Relaxed crystal structures

NiHfSe4 (P63/mmc), relaxed in r2SCAN+rVV10:
{"group": "P6_3/mmc", "cell": {"a": 3.666, "c": 22.743}, "sites": [["Ni", "2b", 0, 0, 0.25], ["Hf", "2a", 0, 0, 0], ["Se", "4f", "1/3", "2/3", 0.0705], ["Se", "4f", "1/3", "2/3", 0.6973]]}

NiHfSe4 (P-3m1), relaxed in r2SCAN+rVV10:
{"group": "P-3m1", "cell": {"a": 3.626, "c": 11.539}, "sites": [["Hf", "1a", 0, 0, 0], ["Ni", "1b", 0, 0, 0.5], ["Se", "2d", "1/3", "2/3", 0.14], ["Se", "2d", "1/3", "2/3", 0.6031]]}

NiHfSe4 (Pnma), relaxed in r2SCAN+rVV10:
{"group": "Pnma", "cell": {"a": 21.872, "b": 3.614, "c": 6.695}, "sites": [["Hf", "4c", 0.0683, 0.25, 0.5908], ["Ni", "4c", 0.2093, 0.75, -0.0643], ["Se", "4c", 0.0041, 0.25, 0.2475], ["Se", "4c", 0.1371, 0.75, 0.3944], ["Se", "4c", 0.1392, 0.25, 0.9038], ["Se", "4c", 0.2644, 0.25, 0.0747]]}

NiHfSe4 (P2/m), relaxed in r2SCAN+rVV10:
{"group": "P2/m", "cell": {"a": 6.172, "b": 3.66, "c": 5.801, "beta": 89.21}, "sites": [["Hf", "1a", 0, 0, 0], ["Ni", "1e", 0.5, 0.5, 0], ["Se", "2m", 0.3636, 0, 0.2337], ["Se", "2n", 0.8195, 0.5, 0.2708]]}

NiHfSe4 (P2), relaxed in r2SCAN+rVV10:
{"group": "P2", "cell": {"a": 6.054, "b": 3.73, "c": 28.796, "beta": 93.88}, "sites": [["Ni", "1a", 0, 0, 0], ["Ni", "2e", 0.0598, 0.0105, 0.17], ["Ni", "2e", 0.4728, 0.5314, 0.9143], ["Hf", "1d", 0.5, 0.0005, 0.5], ["Hf", "2e", 0.4194, 0.9995, 0.2731], ["Hf", "2e", 0.4619, 0.5004, 0.3865], ["Se", "2e", 0.0766, 0.5094, 0.8805], ["Se", "2e", 0.1354, 0.5008, 0.0523], ["Se", "2e", 0.1612, 0.5, 0.2334], ["Se", "2e", 0.1923, 0.0002, 0.3486], ["Se", "2e", 0.2305, 0.5005, 0.4622], ["Se", "2e", 0.2686, 0.0004, 0.5757], ["Se", "2e", 0.3088, 0.5001, 0.6892], ["Se", "2e", 0.3134, 0.9639, 0.7978], ["Se", "2e", 0.3704, 0.0267, 0.9666], ["Se", "2e", 0.4279, 0.0277, 0.1375]]}

NiHfSe4 (P2/m), relaxed in r2SCAN+rVV10:
{"group": "P2/m", "cell": {"a": 28.777, "b": 3.698, "c": 6.083, "beta": 92.36}, "sites": [["Hf", "1a", 0, 0, 0], ["Hf", "2n", 0.1134, 0.5, 0.0266], ["Hf", "2m", 0.2323, 0, 0.0424], ["Ni", "2n", 0.3353, 0.5, 0.4738], ["Ni", "2m", 0.4149, 0, -0.0142], ["Ni", "1h", 0.5, 0.5, 0.5], ["Se", "2n", 0.0379, 0.5, 0.2658], ["Se", "2m", 0.0754, 0, -0.2405], ["Se", "2m", 0.1534, 0, 0.2793], ["Se", "2n", 0.1882, 0.5, -0.2132], ["Se", "2n", 0.2561, 0.5, 0.3425], ["Se", "2n", 0.2969, 0.5, -0.1525], ["Se", "2n", 0.364, 0.5, 0.1], ["Se", "2m", 0.3808, 0, 0.5962], ["Se", "2m", 0.4485, 0, 0.3718], ["Se", "2n", 0.4667, 0.5, -0.1258]]}

NiHfSe4 (P-1), relaxed in r2SCAN+rVV10:
{"group": "P-1", "cell": {"a": 28.819, "b": 3.722, "c": 6.057, "alpha": 89.85, "beta": 86.57, "gamma": 89.8}, "sites": [["Hf", "1a", 0, 0, 0], ["Hf", "2i", 0.1132, 0.4933, -0.0341], ["Hf", "2i", 0.226, -0.0278, -0.0621], ["Ni", "2i", 0.3306, 0.0026, 0.0416], ["Ni", "2i", 0.4144, 0.4631, 0.5176], ["Ni", "1d", 0.5, 0, 0], ["Se", "2i", 0.0381, 0.498, 0.2459], ["Se", "2i", 0.0752, -0.0026, -0.2793], ["Se", "2i", 0.1516, -0.0081, 0.2135], ["Se", "2i", 0.1882, 0.4949, -0.3117], ["Se", "2i", 0.2671, 0.4911, 0.1735], ["Se", "2i", 0.302, 0.1687, -0.3185], ["Se", "2i", 0.3612, -0.0395, 0.4137], ["Se", "2i", 0.3808, 0.4982, -0.085], ["Se", "2i", 0.4482, 0.5064, 0.1327], ["Se", "2i", 0.4666, -0.0246, 0.6278]]}

NiHfSe4 (P2), relaxed in r2SCAN+rVV10:
{"group": "P2", "cell": {"a": 6.05, "b": 3.736, "c": 74.513, "beta": 91.45}, "sites": [["Ni", "1a", 0, 0, 0], ["Ni", "2e", 0.0206, 0, 0.0661], ["Ni", "2e", 0.0409, 0.0017, 0.1322], ["Ni", "2e", 0.0666, 0.9932, 0.1977], ["Ni", "2e", 0.4488, 0.472, 0.8347], ["Ni", "2e", 0.4691, 0.4777, 0.9008], ["Ni", "2e", 0.4897, 0.4775, 0.9669], ["Hf", "1d", 0.5, 0.0029, 0.5], ["Hf", "2e", 0.4053, 0.0039, 0.2375], ["Hf", "2e", 0.4248, 0.5028, 0.2813], ["Hf", "2e", 0.4401, 0.0029, 0.325], ["Hf", "2e", 0.4554, 0.5029, 0.3688], ["Hf", "2e", 0.4704, 0.0029, 0.4125], ["Hf", "2e", 0.4852, 0.5029, 0.4563], ["Se", "2e", 0.0596, 0.494, 0.8217], ["Se", "2e", 0.083, 0.4996, 0.8879], ["Se", "2e", 0.1037, 0.4988, 0.954], ["Se", "2e", 0.1242, 0.4987, 0.0201], ["Se", "2e", 0.1448, 0.4988, 0.0862], ["Se", "2e", 0.1553, 0.5038, 0.2222], ["Se", "2e", 0.1629, 0.0032, 0.2667], ["Se", "2e", 0.166, 0.5018, 0.1524], ["Se", "2e", 0.1782, 0.5029, 0.3105], ["Se", "2e", 0.1936, 0.0029, 0.3542], ["Se", "2e", 0.2086, 0.5029, 0.3979], ["Se", "2e", 0.2235, 0.0029, 0.4417], ["Se", "2e", 0.2383, 0.5029, 0.4854], ["Se", "2e", 0.2531, 0.0029, 0.5292], ["Se", "2e", 0.2679, 0.5029, 0.5729], ["Se", "2e", 0.2828, 0.0029, 0.6167], ["Se", "2e", 0.298, 0.5029, 0.6604], ["Se", "2e", 0.3133, 0.0029, 0.7042], ["Se", "2e", 0.313, 0.0396, 0.7898], ["Se", "2e", 0.3306, 0.5033, 0.748], ["Se", "2e", 0.3361, 0.9767, 0.8549], ["Se", "2e", 0.3574, 0.9788, 0.921], ["Se", "2e", 0.378, 0.9787, 0.9871], ["Se", "2e", 0.3986, 0.9788, 0.0532], ["Se", "2e", 0.4191, 0.9788, 0.1193], ["Se", "2e", 0.4412, 0.9758, 0.1852]]}

NiHfSe4 (P21/m), relaxed in r2SCAN+rVV10:
{"group": "P2_1/m", "cell": {"a": 7.866, "b": 3.681, "c": 9.414, "beta": 102.66}, "sites": [["Hf", "2e", 0.1725, 0.25, 0.2016], ["Ni", "2e", 0.3572, 0.25, -0.0695], ["Se", "2e", 0.16, 0.75, -0.0181], ["Se", "2e", -0.0035, 0.75, 0.3279], ["Se", "2e", 0.3057, 0.75, 0.4071], ["Se", "2e", 0.5197, 0.25, 0.1805]]}

NiHfSe4 (P2), no spin, relaxed in r2SCAN+rVV10:
{"group": "P2", "cell": {"a": 5.997, "b": 3.709, "c": 74.171, "beta": 91.14}, "sites": [["Ni", "1a", 0, 0, 0], ["Ni", "2e", 0.0154, 0.0025, 0.0651], ["Ni", "2e", 0.0327, 0.0086, 0.1302], ["Ni", "2e", 0.0477, 0.9975, 0.1935], ["Ni", "2e", 0.4626, 0.5144, 0.8372], ["Ni", "2e", 0.4757, 0.502, 0.9022], ["Ni", "2e", 0.4917, 0.5004, 0.9674], ["Hf", "1d", 0.5, 0.1666, 0.5], ["Hf", "2e", 0.4054, 0.1622, 0.2359], ["Hf", "2e", 0.4318, 0.6666, 0.2797], ["Hf", "2e", 0.4453, 0.1665, 0.3238], ["Hf", "2e", 0.4596, 0.6665, 0.3678], ["Hf", "2e", 0.4731, 0.1666, 0.4119], ["Hf", "2e", 0.4865, 0.6666, 0.4559], ["Se", "2e", 0.0754, 0.4933, 0.8238], ["Se", "2e", 0.0961, 0.5054, 0.8889], ["Se", "2e", 0.1125, 0.5018, 0.9539], ["Se", "2e", 0.1283, 0.5001, 0.0191], ["Se", "2e", 0.1445, 0.5032, 0.0842], ["Se", "2e", 0.1542, 0.6708, 0.2208], ["Se", "2e", 0.1648, 0.1667, 0.2653], ["Se", "2e", 0.1612, 0.5137, 0.1494], ["Se", "2e", 0.1816, 0.6664, 0.3091], ["Se", "2e", 0.1956, 0.1666, 0.3532], ["Se", "2e", 0.2094, 0.6666, 0.3972], ["Se", "2e", 0.2228, 0.1666, 0.4412], ["Se", "2e", 0.2363, 0.6666, 0.4853], ["Se", "2e", 0.2498, 0.1666, 0.5294], ["Se", "2e", 0.2632, 0.6666, 0.5734], ["Se", "2e", 0.2767, 0.1666, 0.6175], ["Se", "2e", 0.2906, 0.6666, 0.6615], ["Se", "2e", 0.3047, 0.1667, 0.7056], ["Se", "2e", 0.318, 0.123, 0.793], ["Se", "2e", 0.3246, 0.6647, 0.7499], ["Se", "2e", 0.3403, 1.0142, 0.8562], ["Se", "2e", 0.3574, 1.0016, 0.9214], ["Se", "2e", 0.373, 1.0004, 0.9865], ["Se", "2e", 0.3886, 1.001, 0.0516], ["Se", "2e", 0.4053, 1.0026, 0.1168], ["Se", "2e", 0.4183, 1.0318, 0.1826]]}

NiHfSe4 (P-3m1), relaxed in r2SCAN+rVV10:
{"group": "P-3m1", "cell": {"a": 3.652, "c": 89.304}, "sites": [["Ni", "2c", 0, 0, 0.0268], ["Ni", "2c", 0, 0, 0.0805], ["Ni", "2c", 0, 0, 0.1341], ["Ni", "2c", 0, 0, 0.1876], ["Hf", "2c", 0, 0, 0.2521], ["Hf", "2c", 0, 0, 0.3223], ["Hf", "2c", 0, 0, 0.3926], ["Hf", "2d", "1/3", "2/3", 0.4639], ["Se", "2c", 0, 0, 0.446], ["Se", "2d", "1/3", "2/3", 0.0136], ["Se", "2d", "1/3", "2/3", 0.0673], ["Se", "2d", "1/3", "2/3", 0.1208], ["Se", "2d", "1/3", "2/3", 0.1744], ["Se", "2d", "1/3", "2/3", 0.2341], ["Se", "2d", "1/3", "2/3", 0.3044], ["Se", "2d", "1/3", "2/3", 0.3747], ["Se", "2d", "1/3", "2/3", 0.5181], ["Se", "2d", "1/3", "2/3", 0.5894], ["Se", "2d", "1/3", "2/3", 0.6597], ["Se", "2d", "1/3", "2/3", 0.73], ["Se", "2d", "1/3", "2/3", 0.7992], ["Se", "2d", "1/3", "2/3", 0.8527], ["Se", "2d", "1/3", "2/3", 0.9063], ["Se", "2d", "1/3", "2/3", 0.96]]}
